Relaxed structures: I41/a SrWO4(112) on P21/c La2SiO5(100)

1 cell of SrWO4(112) on 1 of La2SiO5(100), with [11-1] along [001]; the film is strained by −0.5% and −1.9% in the plane and +1.2% along its normal. The learned potential PET-MAD placed the film on the substrate, for up to three pairs of terminations. DFT then relaxed up to 6 Å on each side of the interface, with the rest of the substrate held and the rest of the film rigid, and the same atoms of each slab alone.

The interface (24 La, 108 O, 12 Si, 12 Sr and 12 W atoms), relaxed in r2SCAN+rVV10:
168
Lattice="7.0117 0 0 0 7.5015 0 0 0 60.48" pbc="T T F"
O 6.694 1.685 7.837
O 3.188 2.057 7.827
O 5.381 4.184 7.787
La 3.077 4.416 7.806
La 6.583 6.833 7.804
O 1.875 7.061 7.784
Si 2.995 0.573 8.417
Si 6.502 3.172 8.421
O 0.812 4.177 8.454
O 4.316 7.069 8.453
O 2.751 0.82 10.06
O 6.256 2.931 10.064
O 3.131 4.634 10.057
O 6.638 6.611 10.056
La 0.793 4.695 10.94
La 4.298 6.557 10.938
La 0.518 1.007 11.183
La 4.025 2.742 11.187
O 5.261 0.927 12.068
O 1.755 2.817 12.07
O 5.526 4.762 12.137
O 2.02 6.491 12.137
O 0.614 0.531 13.649
O 4.12 3.22 13.649
Si 5.333 4.335 13.701
Si 1.827 6.917 13.701
O 3.093 0.281 14.278
O 6.598 3.47 14.278
La 5.428 1.155 14.496
La 1.922 2.596 14.496
O 1.589 5.646 14.656
O 5.095 5.607 14.656
O 0.286 1.856 16.286
O 3.792 1.895 16.286
La 6.964 4.905 16.446
La 3.458 6.347 16.446
O 2.288 4.032 16.664
O 5.793 7.221 16.664
Si 0.047 0.585 17.241
Si 3.553 3.166 17.241
O 4.766 4.281 17.293
O 1.26 6.971 17.293
O 6.862 0.994 18.818
O 3.356 2.757 18.818
O 0.116 4.699 18.874
O 3.622 6.553 18.874
La 4.862 4.686 19.767
La 1.357 6.566 19.767
La 4.567 0.935 19.969
La 1.062 2.816 19.969
O 2.303 0.948 20.862
O 5.808 2.802 20.862
O 2.568 4.744 20.918
O 6.074 6.508 20.918
O 4.664 0.531 22.443
O 1.158 3.22 22.443
Si 2.371 4.335 22.494
Si 5.877 6.917 22.494
O 0.131 0.281 23.072
O 3.637 3.47 23.072
La 2.466 1.155 23.29
La 5.972 2.596 23.29
O 2.132 5.607 23.45
O 5.638 5.646 23.45
O 0.83 1.895 25.08
O 4.335 1.856 25.08
La 4.002 4.905 25.24
La 0.496 6.347 25.24
O 6.337 4.032 25.457
O 2.831 7.221 25.457
Si 4.097 0.585 26.035
Si 0.591 3.166 26.035
O 1.804 4.281 26.086
O 5.31 6.971 26.086
O 3.901 0.979 27.618
O 0.392 2.763 27.611
O 4.162 4.71 27.654
O 0.651 6.55 27.66
La 1.881 4.713 28.564
La 5.379 6.543 28.578
La 1.622 0.922 28.69
La 5.134 2.869 28.806
O 6.326 0.972 29.591
O 2.829 2.816 29.575
O 6.623 4.736 29.741
O 3.227 6.285 29.95
O 1.672 0.464 31.038
O 5.181 3.358 31.354
Si 6.413 4.481 31.381
Si 2.924 6.941 31.442
O 4.079 0.523 31.887
La 6.464 0.884 31.911
La 2.88 2.726 31.901
O 0.674 3.653 31.986
O 6.179 5.918 32.104
O 2.703 5.906 32.661
O 1.367 1.395 33.447
O 5.371 1.648 34.092
O 3.134 3.322 34.288
Sr 1.115 4.89 34.426
Sr 4.525 6.659 34.418
O 5.707 4.482 34.628
W 4.746 3.048 35
O 0.043 7.144 35.034
W 1.135 1.061 35.169
O 2.796 0.612 35.661
O 0.529 2.648 35.746
O 3.363 5.175 36.205
O 4.721 2.664 36.738
O 0.412 5.316 37.177
O 5.15 7.008 37.38
O 0.765 0.665 37.579
W 3.342 4.886 37.974
W 6.774 6.719 38.029
Sr 3.335 1.094 38.087
Sr 6.853 3.046 38.09
O 2.333 3.451 38.269
O 4.93 4.572 38.741
O 2.627 6.289 38.819
O 5.464 1.448 39.465
O 6.809 6.409 39.811
O 2.544 1.591 40.416
O 0.263 3.317 40.57
O 2.927 4.38 41.031
W 5.457 1.122 41.23
W 1.868 2.98 41.296
Sr 5.408 4.867 41.267
Sr 1.918 6.735 41.258
O 4.403 7.22 41.498
O 0.053 0.79 41.952
O 4.786 2.509 42.114
O 0.515 5.198 42.716
O 1.86 2.658 43.062
O 4.606 5.342 43.668
O 2.325 7.067 43.821
O 4.99 0.629 44.282
Sr 0.459 1.116 44.518
Sr 3.981 2.984 44.509
W 0.508 4.872 44.481
W 3.931 6.73 44.547
O 6.465 3.47 44.75
O 2.116 4.541 45.203
O 6.848 6.26 45.365
O 2.578 1.448 45.967
O 3.923 6.409 46.313
O 6.669 1.591 46.919
O 4.402 3.296 47.076
O 0.025 4.408 47.59
W 2.543 1.122 47.723
W 6.001 2.977 47.809
Sr 2.538 4.885 47.777
Sr 6.033 6.719 47.795
O 1.506 7.21 47.996
O 4.12 0.731 48.461
O 1.919 2.551 48.577
O 4.641 5.098 49.247
O 6.007 2.529 49.541
O 1.792 5.309 50.196
O 6.495 7.167 50.324
O 2.064 0.76 50.891
Sr 4.493 0.995 50.945
Sr 1.156 3.073 50.903
W 4.616 4.772 51.027
W 1.083 6.749 51.039
O 3.608 3.32 51.403
O 6.236 4.391 51.62
O 4.051 6.226 51.85
O 0.881 6.472 52.721

The strained slab of I41/a SrWO4(112) alone (48 O, 12 Sr and 12 W atoms), relaxed in r2SCAN+rVV10:
72
Lattice="7.0117 0 0 0 7.5015 0 0 0 33.6" pbc="T T F"
O 1.454 1.417 6.979
O 5.324 1.67 7.856
O 3.124 3.488 8.079
O 5.754 4.562 8.305
W 1.259 1.141 8.662
W 4.74 3.116 8.682
Sr 4.865 6.892 8.747
Sr 1.194 4.816 8.783
O 0.276 7.133 8.819
O 2.865 0.72 9.361
O 0.562 2.587 9.511
O 3.355 5.351 10.153
O 4.712 2.786 10.458
O 0.439 5.339 11.108
O 5.23 7.145 11.229
O 0.837 0.679 11.684
Sr 3.322 1.172 11.897
Sr 6.821 3.003 11.918
W 3.355 4.923 11.89
W 6.814 6.764 11.967
O 2.322 3.491 12.124
O 4.961 4.6 12.61
O 2.69 6.321 12.773
O 5.442 1.458 13.375
O 6.788 6.419 13.721
O 2.522 1.601 14.327
O 0.241 3.327 14.481
O 2.905 4.39 14.941
W 5.436 1.132 15.141
W 1.847 2.99 15.206
Sr 5.386 4.877 15.178
Sr 1.897 6.745 15.168
O 4.381 7.231 15.409
O 0.032 0.801 15.862
O 4.764 2.519 16.025
O 0.493 5.208 16.626
O 1.839 2.668 16.972
O 4.585 5.352 17.578
O 2.304 7.077 17.732
O 4.968 0.639 18.192
Sr 0.437 1.126 18.429
Sr 3.96 2.994 18.419
W 0.487 4.883 18.392
W 3.909 6.74 18.457
O 6.444 3.48 18.66
O 2.094 4.551 19.113
O 6.827 6.27 19.276
O 2.556 1.458 19.878
O 3.901 6.419 20.223
O 6.647 1.601 20.829
O 4.38 3.306 20.986
O 0.003 4.418 21.501
W 2.521 1.132 21.633
W 5.98 2.987 21.72
Sr 2.517 4.895 21.687
Sr 6.012 6.729 21.705
O 1.484 7.22 21.907
O 4.098 0.742 22.372
O 1.898 2.562 22.488
O 4.619 5.108 23.158
O 5.985 2.539 23.451
O 1.771 5.319 24.107
O 6.474 7.177 24.235
O 2.042 0.77 24.801
Sr 1.135 3.083 24.814
Sr 4.471 1.005 24.856
W 4.595 4.782 24.937
W 1.062 6.76 24.95
O 3.586 3.33 25.314
O 6.214 4.401 25.531
O 4.03 6.236 25.76
O 0.86 6.482 26.632
